Relaxed surfaces of VTa2C3 (C2/m)

Miller indices refer to the conventional cell with roughly a = 5.4 Å, b = 9.3 Å, c = 5.4 Å, beta = 109.5°. A slab's termination, or an adsorbate's site, needn't be the most stable one. Unless it was free, the lattice is the bulk crystal's, which may come from another functional.

A (131) slab (36 C, 24 Ta and 12 V atoms), relaxed in r2SCAN:
72
Lattice="6.9234 0 0 2.7307 8.3169 0 0 0 25.9169" pbc="T T F"
C 4.767 0.688 7.42
C 0.688 2.092 7.443
C 6.208 4.823 7.436
C 8.93 6.196 7.443
C 4.773 7.641 7.442
C 3.372 3.438 7.455
Ta 5.496 2.766 7.588
Ta 4.09 5.519 7.594
Ta 6.833 6.914 7.6
Ta 9.641 8.313 7.591
V 2.712 1.39 7.686
V 8.236 4.132 7.688
C 8.231 4.15 9.644
C 4.124 5.548 9.64
C 6.809 6.897 9.644
Ta 4.78 0.699 9.721
C 2.712 1.355 9.654
Ta 7.572 2.07 9.709
C 5.489 2.772 9.66
Ta 3.404 3.426 9.702
V 6.187 4.784 9.703
Ta 8.922 6.214 9.702
V 4.776 7.673 9.704
C 9.624 8.294 9.658
Ta 2.708 1.369 11.843
V 5.479 2.75 11.811
C 6.155 4.809 11.85
Ta 4.083 5.529 11.834
Ta 6.851 6.908 11.833
V 9.603 8.285 11.815
C 4.824 0.685 11.879
C 7.518 2.041 11.881
C 3.429 3.442 11.912
Ta 8.233 4.153 11.853
C 8.931 6.249 11.908
C 4.735 7.613 11.851
C 5.435 2.756 14.005
C 8.27 4.157 14.036
C 4.04 5.513 14.038
C 9.588 8.265 14.009
Ta 4.781 0.669 14.082
C 2.709 1.388 14.067
Ta 7.555 2.045 14.064
V 3.385 3.448 14.105
Ta 6.156 4.829 14.074
V 8.915 6.23 14.102
C 6.86 6.902 14.065
Ta 4.744 7.607 14.083
V 2.677 1.413 16.214
Ta 5.461 2.772 16.214
Ta 8.216 4.127 16.207
Ta 4.085 5.499 16.196
V 6.818 6.842 16.212
Ta 9.597 8.3 16.215
C 4.741 0.65 16.277
C 7.557 2.048 16.273
C 3.375 3.426 16.257
C 6.153 4.843 16.263
C 8.894 6.22 16.259
C 4.786 7.618 16.273
V 7.551 2.065 18.229
V 6.152 4.807 18.23
Ta 4.774 0.678 18.323
Ta 3.369 3.432 18.329
Ta 8.878 6.201 18.325
Ta 4.762 7.601 18.317
C 6.858 0.002 18.474
C 2.656 1.374 18.48
C 5.492 2.76 18.462
C 8.176 4.106 18.474
C 4.097 5.509 18.497
C 6.822 6.874 18.474

A (10-1) slab (60 C, 40 Ta and 20 V atoms), relaxed in r2SCAN:
120
Lattice="6.1926 0 0 0.0289 18.6616 0 0 0 23.6996" pbc="T T F"
C 6.141 -0.001 7.428
C 3.107 3.096 7.43
C 6.178 3.085 7.422
C 3.111 6.238 7.431
C 6.179 6.249 7.419
C 3.153 9.327 7.419
C 6.156 9.33 7.428
C 3.121 12.427 7.43
C 6.193 12.416 7.422
C 3.126 15.569 7.431
C 6.193 15.58 7.419
C 3.168 18.657 7.419
Ta 1.537 1.545 7.569
Ta 1.535 4.664 7.582
Ta 4.664 4.668 7.583
Ta 1.548 7.782 7.57
Ta 1.552 10.876 7.569
Ta 1.549 13.995 7.582
Ta 4.678 13.999 7.583
Ta 1.562 17.113 7.57
V 4.656 1.536 7.655
V 4.666 7.801 7.66
V 4.671 10.867 7.655
V 4.68 17.132 7.66
C 1.526 4.666 9.632
C 4.686 4.663 9.629
C 1.54 13.997 9.632
C 4.7 13.994 9.629
Ta 3.123 0.003 9.686
Ta 6.18 -0.001 9.676
C 1.539 1.572 9.652
C 4.667 1.561 9.659
Ta 3.12 3.07 9.682
V 6.168 3.074 9.672
Ta 3.127 6.256 9.682
V 6.181 6.261 9.672
C 1.555 7.762 9.655
C 4.676 7.768 9.651
Ta 3.137 9.334 9.686
Ta 6.195 9.33 9.676
C 1.554 10.903 9.652
C 4.681 10.891 9.659
Ta 3.134 12.401 9.682
V 6.183 12.404 9.672
Ta 3.141 15.587 9.682
V 6.196 15.592 9.672
C 1.569 17.093 9.655
C 4.69 17.098 9.651
C 3.054 0.003 11.847
V 1.57 1.581 11.841
C 0.039 3.098 11.82
Ta 1.568 4.664 11.85
Ta 4.664 4.664 11.85
C 0.036 6.226 11.827
Ta 4.663 7.751 11.848
C 3.068 9.334 11.847
V 1.584 10.911 11.841
C 0.054 12.429 11.82
Ta 1.582 13.995 11.85
Ta 4.678 13.995 11.85
C 0.051 15.557 11.827
Ta 4.678 17.082 11.848
Ta 4.665 1.577 11.852
C 3.099 3.102 11.873
C 3.096 6.231 11.879
V 1.566 7.748 11.859
C 0.082 9.325 11.853
Ta 4.679 10.908 11.852
C 3.114 12.433 11.873
C 3.111 15.561 11.879
V 1.58 17.079 11.859
C 0.096 18.656 11.853
Ta 3.133 -0.001 14.023
C 1.581 1.566 14.045
C 4.652 1.561 14.048
Ta 0.009 3.072 14.017
V 3.147 3.067 14.028
Ta 0.016 6.259 14.017
V 3.16 6.255 14.028
C 1.596 7.756 14.047
C 4.661 7.768 14.041
Ta 3.148 9.329 14.023
Ta 6.206 9.326 14.013
C 1.595 10.897 14.045
C 4.667 10.892 14.048
Ta 0.023 12.403 14.017
V 3.161 12.398 14.028
Ta 0.03 15.589 14.017
V 3.174 15.586 14.028
C 1.611 17.087 14.047
C 4.676 17.099 14.041
Ta 6.22 18.656 14.013
C 1.609 4.663 14.067
C 4.642 4.666 14.071
C 1.624 13.993 14.067
C 4.657 13.996 14.071
V 4.663 1.527 16.04
V 4.672 7.792 16.045
V 4.677 10.858 16.04
V 4.686 17.123 16.045
Ta 1.588 1.546 16.13
Ta 1.6 4.664 16.118
Ta 4.664 4.661 16.117
Ta 1.598 7.783 16.131
Ta 1.602 10.877 16.13
Ta 1.615 13.995 16.118
Ta 4.679 13.991 16.117
Ta 1.613 17.114 16.131
C 3.172 -0.002 16.272
C 6.175 0.002 16.281
C 0.024 3.091 16.269
C 3.149 3.079 16.28
C 0.028 6.232 16.27
C 3.15 6.243 16.278
C 3.187 9.329 16.272
C 6.189 9.333 16.281
C 0.038 12.421 16.269
C 3.164 12.41 16.28
C 0.043 15.563 16.27
C 3.164 15.574 16.278
